Relaxed surfaces of V3Ti4 (R-3m)

Miller indices refer to the conventional cell with roughly a = 4.5 Å, c = 19.1 Å. A slab's termination, or an adsorbate's site, needn't be the most stable one. Unless it was free, the lattice is the bulk crystal's, which may come from another functional.

A (10-17) slab (40 Ti and 30 V atoms), relaxed in r2SCAN with the first 14 atoms held:
70
Lattice="4.4369 0 0 0 22.3373 0 0 0 24.0138" pbc="T T F"
Ti 2.218 0.799 11.933
Ti 0 11.968 11.933
V 0 2.339 12.007
Ti 0 5.569 11.955
V 2.218 7.154 11.969
V 0 8.694 12.044
V 2.218 13.508 12.007
Ti 2.218 16.737 11.955
V 0 18.323 11.969
V 2.218 19.862 12.044
Ti 2.218 3.88 12.081
Ti 2.218 10.279 12.058
Ti 0 15.048 12.081
Ti 0 21.447 12.058
Ti 2.218 3.858 7.248
Ti 0 15.027 7.248
Ti 0 8.737 7.492
Ti 2.218 10.544 7.521
Ti 2.218 19.905 7.492
Ti 0 21.713 7.521
V 2.218 0.949 7.574
V 0 12.118 7.574
V 0 2.483 7.695
Ti 0 5.547 7.668
V 2.218 7.098 7.669
V 2.218 13.651 7.695
Ti 2.218 16.716 7.668
V 0 18.267 7.669
V 0 10.391 9.619
V 2.218 21.559 9.619
Ti 2.218 2.499 9.671
V 2.218 5.523 9.688
Ti 2.218 8.879 9.661
Ti 0 13.668 9.671
V 0 16.691 9.688
Ti 0 20.048 9.661
Ti 0 0.777 9.822
V 0 4.006 9.774
Ti 0 7.218 9.776
Ti 2.218 11.946 9.822
V 2.218 15.175 9.774
Ti 2.218 18.387 9.776
V 0 0.673 14.24
Ti 0 3.901 14.192
Ti 2.218 8.629 14.238
V 2.218 11.841 14.24
Ti 2.218 15.07 14.192
Ti 0 19.798 14.238
Ti 2.218 2.18 14.343
V 0 10.325 14.326
Ti 0 13.348 14.343
V 2.218 21.493 14.326
V 2.218 5.457 14.395
Ti 0 6.968 14.352
V 0 16.625 14.395
Ti 2.218 18.137 14.352
V 0 2.196 16.319
V 0 8.749 16.344
Ti 2.218 10.3 16.346
V 2.218 13.365 16.319
V 2.218 19.918 16.344
Ti 0 21.469 16.346
V 2.218 3.73 16.44
V 0 14.899 16.44
Ti 0 5.303 16.493
Ti 2.218 7.111 16.522
Ti 2.218 16.472 16.493
Ti 0 18.28 16.522
Ti 2.218 0.821 16.766
Ti 0 11.989 16.766

A (0001) slab (8 Ti and 6 V atoms, net moment 1.7 μB), relaxed in r2SCAN with the first 6 atoms held:
14
Lattice="4.4369 0 0 -2.2185 3.8425 0 0 0 26.9114" pbc="T T F"
Ti 2.218 1.281 11.184
V 0 0 12.043
Ti 0 2.562 12.902
Ti 2.218 1.281 14.01
V 0 0 14.944
V 0 2.562 15.802
Ti 0 2.562 7.433
V 2.218 1.281 8.426
V 0 0 9.14
Ti 0 2.562 10.006
Ti 2.218 1.281 16.789
Ti 0 0 17.942
V 0 2.562 18.443
Ti 2.218 1.281 19.489

A (02-27) slab (32 Ti and 24 V atoms), relaxed in r2SCAN with the first 28 atoms held:
56
Lattice="4.4369 0 0 2.2185 16.0561 0 0 0 25.9601" pbc="T T F"
Ti 4.437 4.807 10.538
V 4.437 0.257 10.563
Ti 2.218 2.667 10.641
V 2.218 7.216 10.615
Ti 4.437 9.418 10.553
V 2.218 11.765 10.589
Ti 4.437 14.112 10.625
Ti 2.218 0.317 12.147
Ti 4.437 11.762 12.131
V 4.437 2.664 12.183
Ti 2.218 5.011 12.219
V 4.437 7.213 12.157
Ti 2.218 9.622 12.235
V 2.218 14.171 12.209
Ti 2.218 2.661 13.725
Ti 2.218 7.272 13.741
Ti 4.437 0.521 13.829
V 4.437 5.071 13.803
V 4.437 9.619 13.777
Ti 2.218 11.966 13.813
V 4.437 14.168 13.751
V 2.218 5.067 15.345
Ti 2.218 9.616 15.319
Ti 2.218 14.227 15.335
V 2.218 0.518 15.371
Ti 4.437 2.865 15.407
Ti 4.437 7.476 15.422
V 4.437 12.026 15.397
Ti 2.218 11.554 7.446
Ti 4.437 0.246 7.49
Ti 4.437 4.801 7.492
Ti 2.218 7.172 7.536
V 4.437 14.052 7.523
V 2.218 2.656 7.57
V 4.437 9.369 7.613
V 2.218 0.298 8.968
V 2.218 4.95 8.983
V 2.218 9.442 9.009
Ti 4.437 11.807 9.02
Ti 2.218 13.978 8.977
Ti 4.437 2.469 9.053
Ti 4.437 7.108 9.108
Ti 4.437 0.477 16.94
Ti 4.437 5.176 16.851
Ti 4.437 9.814 16.907
V 2.218 2.841 16.951
V 2.218 7.334 16.977
V 2.218 11.985 16.992
Ti 4.437 14.361 16.983
V 4.437 2.913 18.346
Ti 2.218 5.111 18.423
V 2.218 9.631 18.39
V 2.218 14.287 18.437
Ti 2.218 0.73 18.514
Ti 4.437 7.482 18.467
Ti 4.437 12.038 18.47

A (1 0 -1 10) slab (48 Ti and 36 V atoms), relaxed in r2SCAN with the first 32 atoms held:
84
Lattice="4.4369 0 0 0 28.8724 0 0 0 24.9434" pbc="T T F"
Ti 2.218 5.79 10.503
Ti 2.218 20.226 10.503
Ti 0 4.142 10.895
Ti 0 18.578 10.895
V 2.218 2.61 11.066
V 2.218 17.046 11.066
Ti 0 1.077 11.237
Ti 0 15.513 11.237
Ti 2.218 13.866 11.63
Ti 2.218 28.302 11.63
V 0 12.298 11.868
V 0 26.734 11.868
V 2.218 10.766 12.038
V 2.218 25.202 12.038
Ti 0 9.199 12.276
Ti 0 23.635 12.276
Ti 2.218 7.551 12.668
Ti 2.218 21.987 12.668
V 0 6.019 12.839
V 0 20.455 12.839
Ti 2.218 4.486 13.01
Ti 2.218 18.922 13.01
Ti 0 2.838 13.402
Ti 0 17.275 13.402
V 2.218 1.271 13.64
V 2.218 15.707 13.64
V 0 14.175 13.81
V 0 28.612 13.81
Ti 2.218 12.608 14.048
Ti 2.218 27.044 14.048
Ti 0 10.96 14.441
Ti 0 25.397 14.441
Ti 0 12.018 7.603
Ti 0 26.455 7.603
Ti 0 8.699 7.781
Ti 0 23.135 7.781
V 2.218 10.117 7.879
V 2.218 24.553 7.879
Ti 2.218 7.046 8.156
Ti 2.218 21.482 8.156
V 0 5.508 8.521
V 0 19.944 8.521
V 2.218 3.92 8.674
V 2.218 18.356 8.674
Ti 0 2.384 8.819
Ti 0 16.82 8.819
Ti 2.218 0.586 9.062
Ti 2.218 15.022 9.062
Ti 2.218 12.145 9.482
Ti 2.218 26.581 9.482
V 0 13.624 9.574
V 0 28.061 9.574
Ti 0 10.533 9.846
Ti 0 24.969 9.846
V 2.218 8.858 10.097
V 2.218 23.295 10.097
V 0 7.335 10.248
V 0 21.771 10.248
V 2.218 9.455 14.723
V 2.218 23.891 14.723
Ti 0 7.838 14.775
Ti 0 22.274 14.775
Ti 2.218 6.171 15.218
Ti 2.218 20.607 15.218
V 2.218 3.163 15.355
V 0 4.663 15.368
V 2.218 17.599 15.355
V 0 19.099 15.368
Ti 2.218 0.172 15.993
Ti 0 1.838 15.955
Ti 2.218 14.608 15.993
Ti 0 16.274 15.955
V 0 12.973 16.125
V 0 27.409 16.125
Ti 2.218 11.424 16.536
Ti 2.218 25.86 16.536
Ti 0 9.613 16.807
Ti 0 24.05 16.807
V 2.218 8.042 17.031
V 2.218 22.478 17.031
V 0 6.504 17.126
V 0 20.94 17.126
Ti 2.218 4.749 17.401
Ti 2.218 19.185 17.401

A (01-15) slab (32 Ti and 24 V atoms), relaxed in r2SCAN with the first 18 atoms held:
56
Lattice="4.4369 0 0 0 18.4788 0 0 0 25.7788" pbc="T T F"
Ti 0 4.181 11.371
Ti 2.218 13.421 11.371
Ti 2.218 6.307 11.638
Ti 0 15.547 11.638
V 0 8.667 12.13
V 2.218 17.907 12.13
Ti 0 1.607 12.449
Ti 2.218 10.846 12.449
V 2.218 3.913 12.889
V 0 13.152 12.889
Ti 0 6.218 13.33
Ti 2.218 15.458 13.33
V 2.218 8.398 13.648
V 0 17.637 13.648
Ti 2.218 1.518 14.141
Ti 0 10.758 14.141
Ti 0 3.644 14.408
Ti 2.218 12.883 14.408
V 0 0.411 7.579
Ti 2.218 2.409 7.871
Ti 0 11.697 7.89
V 0 4.609 8.308
V 2.218 13.87 8.331
Ti 2.218 6.836 8.644
Ti 0 16.098 8.611
Ti 0 9.09 8.906
Ti 2.218 18.365 8.932
V 0 2.169 9.359
V 2.218 11.419 9.397
Ti 0 13.52 9.746
Ti 2.218 4.287 9.777
V 0 6.653 10.096
V 2.218 15.885 10.132
Ti 0 18.094 10.526
Ti 2.218 8.844 10.566
V 0 11.037 10.822
V 2.218 1.839 10.884
V 0 15.226 14.895
V 2.218 6.027 14.956
Ti 0 8.221 15.212
Ti 2.218 17.45 15.252
V 0 1.179 15.647
V 2.218 10.412 15.683
Ti 2.218 3.545 16.033
Ti 0 12.777 16.002
V 0 5.647 16.381
V 2.218 14.896 16.42
Ti 0 17.179 16.847
Ti 2.218 7.975 16.872
Ti 0 10.229 17.135
Ti 2.218 0.968 17.168
V 0 3.195 17.448
V 2.218 12.455 17.471
Ti 2.218 5.37 17.888
Ti 0 14.656 17.907
V 2.218 16.656 18.2
